Relaxed crystal structures

HfZrCo2Sb2 (P-4m2), relaxed in r2SCAN:
{"group": "P-4m2", "cell": {"a": 4.276, "c": 6.046}, "sites": [["Hf", "1a", 0, 0, 0], ["Zr", "1c", 0.5, 0.5, 0.5], ["Sb", "1b", 0.5, 0.5, 0], ["Sb", "1d", 0, 0, 0.5], ["Co", "2g", 0, 0.5, 0.2486]]}

HfZrRh2Sb2 (P-4m2), relaxed in r2SCAN:
{"group": "P-4m2", "cell": {"a": 4.441, "c": 6.283}, "sites": [["Hf", "1a", 0, 0, 0], ["Zr", "1c", 0.5, 0.5, 0.5], ["Sb", "1b", 0.5, 0.5, 0], ["Sb", "1d", 0, 0, 0.5], ["Rh", "2g", 0, 0.5, 0.2482]]}

HfZrPt2Ge2 (P-4m2), relaxed in r2SCAN:
{"group": "P-4m2", "cell": {"a": 4.351, "c": 6.156}, "sites": [["Hf", "1a", 0, 0, 0], ["Zr", "1c", 0.5, 0.5, 0.5], ["Ge", "1b", 0.5, 0.5, 0], ["Ge", "1d", 0, 0, 0.5], ["Pt", "2g", 0, 0.5, 0.2478]]}

HfZrIr2Sb2 (P-4m2), relaxed in r2SCAN:
{"group": "P-4m2", "cell": {"a": 4.465, "c": 6.315}, "sites": [["Hf", "1a", 0, 0, 0], ["Zr", "1c", 0.5, 0.5, 0.5], ["Sb", "1b", 0.5, 0.5, 0], ["Sb", "1d", 0, 0, 0.5], ["Ir", "2g", 0, 0.5, 0.248]]}

HfZrRu2Te2 (P-4m2), relaxed in r2SCAN:
{"group": "P-4m2", "cell": {"a": 4.439, "c": 6.276}, "sites": [["Hf", "1a", 0, 0, 0], ["Zr", "1c", 0.5, 0.5, 0.5], ["Te", "1b", 0.5, 0.5, 0], ["Te", "1d", 0, 0, 0.5], ["Ru", "2g", 0, 0.5, 0.2485]]}

HfZrRuPtSb2 (Pmm2), relaxed in r2SCAN:
{"group": "Pmm2", "cell": {"a": 4.463, "b": 4.467, "c": 6.348}, "sites": [["Hf", "1a", 0, 0, 0.01], ["Zr", "1d", 0.5, 0.5, 0.5058], ["Sb", "1d", 0.5, 0.5, 0.0184], ["Sb", "1a", 0, 0, 0.4975], ["Ru", "1b", 0, 0.5, 0.2569], ["Pt", "1c", 0.5, 0, 0.7609]]}

HfZrOsPdSb2 (Pmm2), relaxed in r2SCAN:
{"group": "Pmm2", "cell": {"a": 4.477, "b": 4.469, "c": 6.349}, "sites": [["Hf", "1a", 0, 0, 0.005], ["Zr", "1d", 0.5, 0.5, 0.4987], ["Sb", "1d", 0.5, 0.5, 0.0077], ["Sb", "1a", 0, 0, 0.4967], ["Os", "1b", 0, 0.5, 0.2508], ["Pd", "1c", 0.5, 0, 0.7545]]}

HfZrOsPdSb2 (R3m), relaxed in PBEsol:
{"group": "R3m", "cell": {"a": 4.465, "c": 21.679}, "sites": [["Hf", "3a", 0, 0, 0], ["Pd", "3a", 0, 0, 0.1277], ["Sb", "3a", 0, 0, 0.2551], ["Zr", "3a", 0, 0, 0.5035], ["Os", "3a", 0, 0, 0.6245], ["Sb", "3a", 0, 0, 0.7497]]}

HfZrOs2Sb2 (P-4m2), relaxed in r2SCAN:
{"group": "P-4m2", "cell": {"a": 4.478, "c": 6.33}, "sites": [["Hf", "1a", 0, 0, 0], ["Zr", "1c", 0.5, 0.5, 0.5], ["Sb", "1b", 0.5, 0.5, 0], ["Sb", "1d", 0, 0, 0.5], ["Os", "2g", 0, 0.5, 0.2479]]}

HfZrRuPtSnTe (Pmm2), relaxed in r2SCAN:
{"group": "Pmm2", "cell": {"a": 4.468, "b": 4.481, "c": 6.362}, "sites": [["Hf", "1a", 0, 0, 0.003], ["Zr", "1d", 0.5, 0.5, 0.5001], ["Sn", "1d", 0.5, 0.5, 0.0117], ["Te", "1a", 0, 0, 0.4882], ["Ru", "1b", 0, 0.5, 0.2615], ["Pt", "1c", 0.5, 0, 0.7542]]}

Hf2Zr2Os2PdPtSb4 (Pmm2), relaxed in r2SCAN:
{"group": "Pmm2", "cell": {"a": 4.479, "b": 4.474, "c": 12.709}, "sites": [["Hf", "1a", 0, 0, 0.002], ["Hf", "1a", 0, 0, 0.5023], ["Zr", "1d", 0.5, 0.5, 0.2503], ["Zr", "1d", 0.5, 0.5, 0.7505], ["Sb", "1d", 0.5, 0.5, 0.0062], ["Sb", "1d", 0.5, 0.5, 0.5044], ["Sb", "1a", 0, 0, 0.2484], ["Sb", "1a", 0, 0, 0.7467], ["Os", "1b", 0, 0.5, 0.1259], ["Os", "1b", 0, 0.5, 0.6256], ["Pd", "1c", 0.5, 0, 0.3778], ["Pt", "1c", 0.5, 0, 0.8778]]}

Hf2Zr2Os2PdPtSb4 (C2), relaxed in r2SCAN:
{"group": "C2", "cell": {"a": 8.966, "b": 12.664, "c": 6.34, "beta": 134.97}, "sites": [["Os", "2a", 0, 0, 0], ["Os", "2b", 0, 0.2488, 0.5], ["Pd", "2a", 0, 0.5007, 0], ["Pt", "2b", 0, 0.7478, 0.5], ["Hf", "4c", 0.2475, 0.1248, 0.4967], ["Zr", "4c", 0.2495, 0.8739, 0.0014], ["Sb", "4c", 0.2412, 0.1235, 0.9894], ["Sb", "4c", 0.2514, 0.8752, 0.494]]}

Hf2Zr2Os2PdPtSb4 (R3m), relaxed in r2SCAN:
{"group": "R3m", "cell": {"a": 4.495, "c": 43.729}, "sites": [["Hf", "3a", 0, 0, 0], ["Pd", "3a", 0, 0, 0.0639], ["Sb", "3a", 0, 0, 0.1276], ["Zr", "3a", 0, 0, 0.252], ["Os", "3a", 0, 0, 0.3125], ["Sb", "3a", 0, 0, 0.3748], ["Hf", "3a", 0, 0, 0.4998], ["Pt", "3a", 0, 0, 0.5638], ["Sb", "3a", 0, 0, 0.6281], ["Zr", "3a", 0, 0, 0.7519], ["Os", "3a", 0, 0, 0.8122], ["Sb", "3a", 0, 0, 0.8741]]}
